Relaxed structures from a DFT study of 3-hexyne adsorbed on amorphous Si2N2O with 1.7 NH2, 3.4 OH and 3.4 NH per nm²

They can include metastable forms and reference structures, such as a clean host or a free molecule. Learned potentials proposed many of the starting structures, and made any amorphous part.

A slab (C6H34N38O18Si35), relaxed in r2SCAN+rVV10 with the first 43 atoms held:
131
Lattice="10.922 0 0 0.0679 10.7905 0 0 0 36" pbc="T T F"
H 0.708 9.594 5
H 10.115 7.177 5.79
N 0.896 10.101 5.853
H 7.609 5.787 5.981
H 4.85 7.588 6.139
H 3.106 3.447 6.18
H 0.412 4.178 6.151
H 6.426 8.573 6.28
H 3.903 5.499 6.486
H 7.761 3.693 6.649
O 9.733 1.228 6.785
H 4.053 0.94 6.923
N 7.094 8.241 6.956
Si 10.594 10.637 6.956
N 2.712 3.195 7.079
Si 4.576 6.609 7.206
Si 7.427 6.565 7.23
Si 10.137 7.73 7.165
N 9.49 9.339 7.226
N 7.232 0.273 7.261
Si 1.631 9.395 7.302
H 3.095 9.39 7.338
N 7.762 3.068 7.436
Si 1.142 3.917 7.402
H 6.286 0.528 7.525
Si 8.35 1.5 7.583
N 0.922 7.84 7.628
Si 3.59 1.934 7.909
Si 7.85 9.495 7.861
N 6.018 6.035 8.082
N 8.939 6.819 8.06
N 0.775 10.541 8.269
N 3.588 7.161 8.469
O 0.424 2.97 8.571
N 1.164 5.246 8.554
Si 1.85 6.815 8.665
O 4.874 2.335 8.835
O 2.588 1.441 9.069
Si 8.107 3.356 9.133
N 8.503 1.684 9.304
N 9.365 4.446 9.44
Si 9.002 6.091 9.548
Si 0.161 4.258 9.594
Si 1.458 0.441 9.608
N 7.649 9.661 9.612
Si 6.163 5.466 9.729
N 6.686 3.828 9.954
Si 3.832 7.173 10.187
Si 7.763 0.539 10.256
Si 5.565 2.567 10.29
O 10.336 6.607 10.292
N 2.102 7.254 10.347
O 2.451 10.035 10.269
N 7.524 6.312 10.386
O 4.796 5.889 10.498
N 0.433 1.042 10.886
N 6.264 1.111 10.975
O 4.388 8.37 11.141
Si 1.803 8.78 11.063
N 0.133 9.109 11.066
O 4.586 3.358 11.293
N 0.417 4.022 11.323
Si 7.953 9.212 11.322
N 8.794 10.73 11.537
Si 10.422 7.642 11.551
Si 10.463 10.613 11.674
Si 0.829 2.422 11.868
Si 8.006 6.419 12.027
N 8.825 7.921 11.972
N 2.445 2.235 12.343
N 6.624 9.332 12.418
Si 5.918 0.177 12.456
Si 3.684 3.372 12.606
Si 10.734 5.076 12.718
N 0.358 6.746 12.708
N 2.305 8.678 12.716
Si 3.979 8.977 12.653
N 8.976 5.162 12.761
N 4.302 10.684 12.76
O 3.192 4.822 13.11
O 10.89 2.146 13.259
N 6.86 6.465 13.271
O 10.719 10.462 13.302
Si 3.24 1.13 13.423
O 6.592 0.984 13.721
O 6.768 3.71 13.741
Si 6.433 8.093 13.709
Si 1.376 7.669 13.776
N 4.373 2.417 13.887
Si 7.659 5.057 13.963
N 4.761 8.214 13.954
N 0.617 4.564 14.144
Si 0.319 0.875 14.22
Si 6.039 2.384 14.355
H 4.233 7.458 14.388
N 2.002 0.668 14.521
Si 2.25 5.006 14.463
H 10.795 9.091 14.52
H 0.323 3.697 14.564
N 2.353 6.675 14.781
O 0.526 8.492 14.91
O 7.342 8.409 15.028
H 2.25 10.685 15.152
H 3.378 3.395 15.446
H 9.499 0.966 15.573
O 10.46 0.966 15.641
N 8.005 5.218 15.609
H 7.043 9.097 15.64
H 4.54 10.12 15.642
O 2.817 4.14 15.716
H 2.194 6.905 15.756
H 8.446 6.072 15.919
N 6.422 2.361 16.01
H 8.317 4.416 16.135
H 6.315 1.515 16.555
H 6.242 3.186 16.564
H 9.299 9.026 16.65
C 4.497 10.198 16.735
H 2.638 9.087 16.866
H 3.958 0.369 16.972
H 4.096 8.088 17.007
C 5.86 10.2 17.248
C 3.649 9.045 17.279
C 9.208 9.059 17.735
C 6.992 10.218 17.672
H 8.766 0.391 17.881
H 8.763 8.119 18.065
H 10.211 9.14 18.155
C 8.353 10.247 18.189
H 3.578 9.095 18.366
H 8.309 10.277 19.282

A slab (C6H34N38O18Si35), relaxed in r2SCAN+rVV10 with the first 43 atoms held:
131
Lattice="10.922 0 0 0.0679 10.7905 0 0 0 36" pbc="T T F"
H 0.708 9.594 5
H 10.115 7.177 5.79
N 0.896 10.101 5.853
H 7.609 5.787 5.981
H 4.85 7.588 6.139
H 3.106 3.447 6.18
H 0.412 4.178 6.151
H 6.426 8.573 6.28
H 3.903 5.499 6.486
H 7.761 3.693 6.649
O 9.733 1.228 6.785
H 4.053 0.94 6.923
N 7.094 8.241 6.956
Si 10.594 10.637 6.956
N 2.712 3.195 7.079
Si 4.576 6.609 7.206
Si 7.427 6.565 7.23
Si 10.137 7.73 7.165
N 9.49 9.339 7.226
N 7.232 0.273 7.261
Si 1.631 9.395 7.302
H 3.095 9.39 7.338
N 7.762 3.068 7.436
Si 1.142 3.917 7.402
H 6.286 0.528 7.525
Si 8.35 1.5 7.583
N 0.922 7.84 7.628
Si 3.59 1.934 7.909
Si 7.85 9.495 7.861
N 6.018 6.035 8.082
N 8.939 6.819 8.06
N 0.775 10.541 8.269
N 3.588 7.161 8.469
O 0.424 2.97 8.571
N 1.164 5.246 8.554
Si 1.85 6.815 8.665
O 4.874 2.335 8.835
O 2.588 1.441 9.069
Si 8.107 3.356 9.133
N 8.503 1.684 9.304
N 9.365 4.446 9.44
Si 9.002 6.091 9.548
Si 0.161 4.258 9.594
Si 1.463 0.435 9.605
N 7.655 9.652 9.601
Si 6.171 5.469 9.736
N 6.688 3.828 9.951
Si 7.764 0.531 10.242
Si 3.833 7.165 10.19
Si 5.574 2.565 10.28
O 10.337 6.6 10.299
N 2.102 7.246 10.349
O 2.452 10.028 10.265
N 7.534 6.297 10.412
O 4.795 5.881 10.496
N 0.438 1.036 10.888
N 6.26 1.1 10.933
Si 1.811 8.773 11.064
N 0.139 9.099 11.062
O 4.378 8.359 11.152
O 4.597 3.34 11.296
N 0.402 4.018 11.329
Si 7.952 9.202 11.306
N 8.797 10.723 11.521
Si 10.415 7.639 11.555
Si 10.46 10.601 11.657
Si 0.827 2.417 11.861
N 8.82 7.919 11.98
Si 7.994 6.403 12.081
N 2.439 2.257 12.348
Si 5.909 0.185 12.411
N 6.604 9.344 12.363
Si 3.698 3.378 12.606
Si 10.744 5.088 12.724
N 0.367 6.751 12.713
N 2.311 8.685 12.721
Si 3.989 8.989 12.662
N 4.293 10.701 12.729
N 8.989 5.199 12.862
O 3.249 4.847 13.1
O 10.901 2.133 13.274
N 6.855 6.488 13.31
O 10.715 10.449 13.289
Si 3.238 1.136 13.415
O 6.599 1.024 13.638
Si 6.462 8.136 13.68
O 6.693 3.764 13.804
Si 1.378 7.683 13.775
N 4.356 2.418 13.898
N 4.792 8.275 13.982
N 0.688 4.54 14.121
Si 7.688 5.046 14.147
Si 0.322 0.843 14.218
H 0.613 3.539 14.25
Si 6.027 2.381 14.333
Si 2.31 5.037 14.449
H 4.29 7.501 14.409
N 2.003 0.673 14.52
H 10.812 9.118 14.462
N 2.353 6.696 14.789
O 0.491 8.491 14.892
O 7.387 8.682 14.929
H 8.158 8.143 15.123
H 10.023 4.063 15.231
H 2.279 10.734 15.194
H 3.422 3.406 15.403
N 9.021 3.927 15.372
H 8.822 2.935 15.493
H 9.542 0.544 15.597
O 10.438 0.897 15.63
O 2.882 4.163 15.695
H 2.217 6.928 15.766
N 6.416 2.196 15.988
C 7.545 5.523 15.971
H 6.066 7.063 16.169
H 6.236 1.301 16.417
C 8.501 4.723 16.463
H 6.226 2.95 16.631
C 6.626 6.372 16.798
H 4.985 4.947 16.923
H 7.2 7.004 17.486
C 5.631 5.519 17.592
H 9.467 2.419 17.74
C 9.064 4.558 17.833
H 10.126 4.837 17.792
H 4.983 6.147 18.206
H 6.148 4.822 18.258
C 8.957 3.135 18.387
H 7.915 2.824 18.479
H 8.578 5.268 18.506
H 9.417 3.076 19.373

A slab (C6H34N38O18Si35), relaxed in r2SCAN+rVV10 with the first 43 atoms held:
131
Lattice="10.922 0 0 0.0679 10.7905 0 0 0 36" pbc="T T F"
H 0.708 9.594 5
H 10.115 7.177 5.79
N 0.896 10.101 5.853
H 7.609 5.787 5.981
H 4.85 7.588 6.139
H 3.106 3.447 6.18
H 0.412 4.178 6.151
H 6.426 8.573 6.28
H 3.903 5.499 6.486
H 7.761 3.693 6.649
O 9.733 1.228 6.785
H 4.053 0.94 6.923
N 7.094 8.241 6.956
Si 10.594 10.637 6.956
N 2.712 3.195 7.079
Si 4.576 6.609 7.206
Si 7.427 6.565 7.23
Si 10.137 7.73 7.165
N 9.49 9.339 7.226
N 7.232 0.273 7.261
Si 1.631 9.395 7.302
H 3.095 9.39 7.338
N 7.762 3.068 7.436
Si 1.142 3.917 7.402
H 6.286 0.528 7.525
Si 8.35 1.5 7.583
N 0.922 7.84 7.628
Si 3.59 1.934 7.909
Si 7.85 9.495 7.861
N 6.018 6.035 8.082
N 8.939 6.819 8.06
N 0.775 10.541 8.269
N 3.588 7.161 8.469
O 0.424 2.97 8.571
N 1.164 5.246 8.554
Si 1.85 6.815 8.665
O 4.874 2.335 8.835
O 2.588 1.441 9.069
Si 8.107 3.356 9.133
N 8.503 1.684 9.304
N 9.365 4.446 9.44
Si 9.002 6.091 9.548
Si 0.161 4.258 9.594
Si 1.457 0.441 9.607
N 7.651 9.656 9.614
Si 6.162 5.466 9.729
N 6.686 3.828 9.955
Si 3.834 7.179 10.187
Si 7.764 0.535 10.253
Si 5.566 2.564 10.291
O 10.338 6.607 10.287
N 2.103 7.259 10.346
O 2.451 10.037 10.267
N 7.523 6.309 10.388
O 4.796 5.892 10.499
N 0.431 1.042 10.884
N 6.265 1.106 10.967
O 4.393 8.378 11.137
Si 1.806 8.784 11.064
N 0.133 9.108 11.07
O 4.599 3.358 11.307
N 0.423 4.016 11.322
Si 7.959 9.212 11.328
Si 10.426 7.638 11.548
N 8.797 10.731 11.534
Si 10.464 10.615 11.674
Si 0.834 2.414 11.87
Si 8.002 6.414 12.03
N 8.827 7.914 11.974
N 2.452 2.222 12.332
N 6.64 9.341 12.436
Si 5.93 0.189 12.46
Si 3.677 3.371 12.608
Si 10.751 5.071 12.706
N 0.371 6.736 12.693
N 2.308 8.69 12.714
Si 3.985 8.983 12.654
N 8.985 5.152 12.75
N 4.316 10.689 12.765
O 3.17 4.815 13.108
O 10.908 2.149 13.27
N 6.876 6.452 13.294
O 10.722 10.477 13.301
Si 3.244 1.127 13.427
O 6.612 1.039 13.69
Si 6.443 8.097 13.715
Si 1.374 7.675 13.769
N 4.359 2.426 13.896
O 6.732 3.767 13.938
N 4.77 8.206 13.941
Si 7.724 5.058 13.985
Si 0.334 0.875 14.234
N 0.602 4.58 14.16
Si 6.007 2.375 14.4
H 4.237 7.45 14.367
H 10.781 9.117 14.434
N 2.016 0.671 14.531
H 0.334 3.688 14.544
Si 2.243 5.024 14.473
N 2.347 6.688 14.771
O 0.459 8.483 14.855
O 7.312 8.508 15.043
H 2.285 10.75 15.227
H 3.334 3.381 15.439
H 7.812 7.78 15.431
H 9.538 0.891 15.643
N 8.337 5.276 15.556
H 9.32 5.5 15.638
O 10.498 0.952 15.662
O 2.822 4.157 15.719
H 2.351 6.995 15.743
N 6.296 2.192 16.072
H 8.064 4.628 16.282
H 4.747 6.184 16.352
H 6.214 1.263 16.458
H 5.029 8.675 16.545
H 5.919 2.868 16.72
H 0.127 6.628 16.732
H 6.284 6.616 17.12
C 5.199 6.641 17.235
H 0.21 9.047 17.334
C 4.721 8.086 17.414
C 3.281 8.189 17.596
C 10.894 6.946 17.764
C 2.087 8.252 17.772
H 9.82 7.025 17.944
C 0.651 8.3 17.999
H 4.921 6.031 18.096
H 5.22 8.528 18.283
H 0.382 6.182 18.425
H 0.465 8.634 19.025

A slab (C6H34N38O18Si35), relaxed in r2SCAN+rVV10 with the first 43 atoms held:
131
Lattice="10.922 0 0 0.0679 10.7905 0 0 0 36" pbc="T T F"
H 0.708 9.594 5
H 10.115 7.177 5.79
N 0.896 10.101 5.853
H 7.609 5.787 5.981
H 4.85 7.588 6.139
H 3.106 3.447 6.18
H 0.412 4.178 6.151
H 6.426 8.573 6.28
H 3.903 5.499 6.486
H 7.761 3.693 6.649
O 9.733 1.228 6.785
H 4.053 0.94 6.923
N 7.094 8.241 6.956
Si 10.594 10.637 6.956
N 2.712 3.195 7.079
Si 4.576 6.609 7.206
Si 7.427 6.565 7.23
Si 10.137 7.73 7.165
N 9.49 9.339 7.226
N 7.232 0.273 7.261
Si 1.631 9.395 7.302
H 3.095 9.39 7.338
N 7.762 3.068 7.436
Si 1.142 3.917 7.402
H 6.286 0.528 7.525
Si 8.35 1.5 7.583
N 0.922 7.84 7.628
Si 3.59 1.934 7.909
Si 7.85 9.495 7.861
N 6.018 6.035 8.082
N 8.939 6.819 8.06
N 0.775 10.541 8.269
N 3.588 7.161 8.469
O 0.424 2.97 8.571
N 1.164 5.246 8.554
Si 1.85 6.815 8.665
O 4.874 2.335 8.835
O 2.588 1.441 9.069
Si 8.107 3.356 9.133
N 8.503 1.684 9.304
N 9.365 4.446 9.44
Si 9.002 6.091 9.548
Si 0.161 4.258 9.594
Si 1.457 0.441 9.607
N 7.651 9.656 9.614
Si 6.161 5.466 9.729
N 6.686 3.828 9.955
Si 3.834 7.179 10.187
Si 7.763 0.535 10.253
Si 5.565 2.565 10.291
O 10.338 6.608 10.285
N 2.103 7.259 10.346
O 2.451 10.037 10.267
N 7.523 6.309 10.388
O 4.795 5.892 10.499
N 0.432 1.043 10.884
N 6.265 1.106 10.966
O 4.393 8.379 11.136
Si 1.806 8.784 11.064
N 0.134 9.109 11.07
O 4.6 3.358 11.308
N 0.423 4.015 11.322
Si 7.959 9.212 11.328
Si 10.426 7.638 11.548
N 8.797 10.731 11.534
Si 10.464 10.616 11.674
Si 0.836 2.415 11.871
Si 8.002 6.413 12.03
N 8.828 7.913 11.974
N 2.453 2.224 12.334
N 6.64 9.342 12.436
Si 5.93 0.19 12.46
Si 3.678 3.373 12.61
Si 10.752 5.071 12.706
N 0.372 6.734 12.69
N 2.308 8.69 12.714
Si 3.984 8.984 12.654
N 8.985 5.152 12.752
N 4.316 10.69 12.765
O 3.172 4.818 13.11
O 10.91 2.15 13.271
N 6.876 6.452 13.292
O 10.722 10.48 13.301
Si 3.245 1.128 13.429
O 6.613 1.041 13.689
Si 6.443 8.097 13.713
Si 1.372 7.676 13.768
N 4.36 2.428 13.898
O 6.734 3.768 13.942
N 4.77 8.206 13.94
Si 7.723 5.06 13.987
Si 0.336 0.876 14.235
N 0.604 4.579 14.159
Si 6.008 2.375 14.401
H 4.236 7.452 14.369
H 10.778 9.12 14.416
N 2.017 0.671 14.532
H 0.333 3.689 14.547
Si 2.244 5.026 14.475
N 2.342 6.691 14.774
O 0.449 8.484 14.845
O 7.312 8.508 15.041
H 2.287 10.752 15.231
H 3.336 3.384 15.441
H 7.803 7.777 15.435
H 9.539 0.896 15.641
N 8.333 5.283 15.559
H 9.314 5.516 15.641
O 10.499 0.952 15.663
O 2.826 4.162 15.722
H 2.342 7.001 15.746
N 6.299 2.188 16.072
H 8.066 4.631 16.283
H 4.732 6.264 16.397
H 6.213 1.258 16.457
H 5.059 8.752 16.515
H 5.92 2.863 16.721
H 0.09 6.797 16.817
H 6.265 6.689 17.177
C 5.179 6.74 17.273
H 0.232 9.249 17.264
C 4.728 8.199 17.398
C 3.288 8.339 17.56
C 2.096 8.439 17.733
C 10.874 7.184 17.827
H 9.803 7.301 18.009
C 0.663 8.534 17.969
H 4.875 6.163 18.148
H 5.226 8.66 18.259
H 0.347 6.456 18.535
H 0.497 8.937 18.974

A slab (C6H34N38O18Si35), relaxed in r2SCAN+rVV10 with the first 43 atoms held:
131
Lattice="10.922 0 0 0.0679 10.7905 0 0 0 36" pbc="T T F"
H 0.708 9.594 5
H 10.115 7.177 5.79
N 0.896 10.101 5.853
H 7.609 5.787 5.981
H 4.85 7.588 6.139
H 3.106 3.447 6.18
H 0.412 4.178 6.151
H 6.426 8.573 6.28
H 3.903 5.499 6.486
H 7.761 3.693 6.649
O 9.733 1.228 6.785
H 4.053 0.94 6.923
N 7.094 8.241 6.956
Si 10.594 10.637 6.956
N 2.712 3.195 7.079
Si 4.576 6.609 7.206
Si 7.427 6.565 7.23
Si 10.137 7.73 7.165
N 9.49 9.339 7.226
N 7.232 0.273 7.261
Si 1.631 9.395 7.302
H 3.095 9.39 7.338
N 7.762 3.068 7.436
Si 1.142 3.917 7.402
H 6.286 0.528 7.525
Si 8.35 1.5 7.583
N 0.922 7.84 7.628
Si 3.59 1.934 7.909
Si 7.85 9.495 7.861
N 6.018 6.035 8.082
N 8.939 6.819 8.06
N 0.775 10.541 8.269
N 3.588 7.161 8.469
O 0.424 2.97 8.571
N 1.164 5.246 8.554
Si 1.85 6.815 8.665
O 4.874 2.335 8.835
O 2.588 1.441 9.069
Si 8.107 3.356 9.133
N 8.503 1.684 9.304
N 9.365 4.446 9.44
Si 9.002 6.091 9.548
Si 0.161 4.258 9.594
Si 1.467 0.429 9.611
N 7.657 9.665 9.607
Si 6.159 5.461 9.723
N 6.686 3.828 9.954
Si 3.832 7.159 10.187
Si 7.773 0.544 10.259
Si 5.562 2.571 10.292
O 10.323 6.598 10.317
N 2.099 7.23 10.348
O 2.45 10.003 10.253
N 7.521 6.31 10.374
O 4.786 5.866 10.487
N 0.467 1.022 10.911
N 6.277 1.123 10.969
O 4.403 8.345 11.139
Si 1.796 8.755 11.058
N 0.13 9.091 11.063
O 4.582 3.344 11.305
N 0.365 4.016 11.35
Si 7.963 9.22 11.307
N 8.809 10.73 11.532
Si 10.417 7.636 11.577
Si 10.476 10.596 11.695
Si 0.809 2.414 11.902
Si 7.969 6.441 12.015
N 8.812 7.923 11.981
Si 5.897 0.184 12.425
N 2.426 2.329 12.409
N 6.616 9.346 12.372
Si 3.972 8.995 12.63
Si 3.748 3.376 12.669
Si 10.645 5.066 12.729
N 0.336 6.712 12.727
N 2.315 8.625 12.7
N 4.272 10.706 12.665
N 8.901 5.192 12.828
N 6.743 6.476 13.177
O 10.858 2.061 13.259
O 3.473 4.849 13.282
O 10.701 10.386 13.321
Si 3.228 1.129 13.405
H 1.51 4.298 13.595
Si 6.417 8.126 13.644
O 6.607 0.926 13.721
O 6.754 3.652 13.73
Si 1.448 7.566 13.775
N 4.402 2.345 13.877
Si 7.5 5.081 13.924
N 4.78 8.334 13.973
N 0.614 4.445 14.051
Si 0.324 0.808 14.224
Si 6.035 2.32 14.359
N 2.008 0.565 14.453
H 4.221 7.675 14.513
H 10.84 8.958 14.544
N 2.526 6.731 14.825
Si 3.235 5.159 14.912
O 0.595 8.38 14.92
O 7.424 8.398 14.917
H 2.273 10.533 15.014
H 7.565 9.326 15.122
C 0.782 4.147 15.391
H 9.621 3.76 15.621
N 7.49 5.408 15.591
H 5.492 5.485 15.589
O 10.524 0.864 15.675
H 9.582 1.054 15.675
O 4.612 5.117 15.774
H 2.251 7.015 15.762
C 2.056 4.122 15.874
H 7.845 6.308 15.889
N 6.408 2.295 16.03
C 10.482 4.007 16.246
H 7.718 4.677 16.248
H 10.142 6.159 16.353
H 6.271 1.414 16.507
H 5.943 3.021 16.564
H 3.643 2.009 16.675
H 10.615 3.174 16.936
C 10.255 5.307 17.027
H 1.996 1.546 17.079
C 2.386 3.671 17.279
C 2.818 2.204 17.363
H 3.19 4.294 17.681
H 9.373 5.246 17.668
H 0.192 5.513 17.667
H 1.531 3.817 17.946
H 3.136 1.948 18.377

The free adsorbate (C6H10), relaxed in r2SCAN+rVV10:
16
C6H10
C 2.752 -0.572 0.224
C 1.909 0.599 0.74
C 0.557 0.6 0.208
C -0.556 0.582 -0.255
C -1.909 0.54 -0.785
C -2.752 -0.586 -0.179
H 2.296 -1.523 0.498
H 3.757 -0.535 0.646
H 2.832 -0.538 -0.862
H 2.399 1.544 0.485
H 1.867 0.567 1.834
H -2.398 1.503 -0.603
H -1.867 0.423 -1.873
H -2.298 -1.556 -0.38
H -3.758 -0.58 -0.601
H -2.829 -0.469 0.902
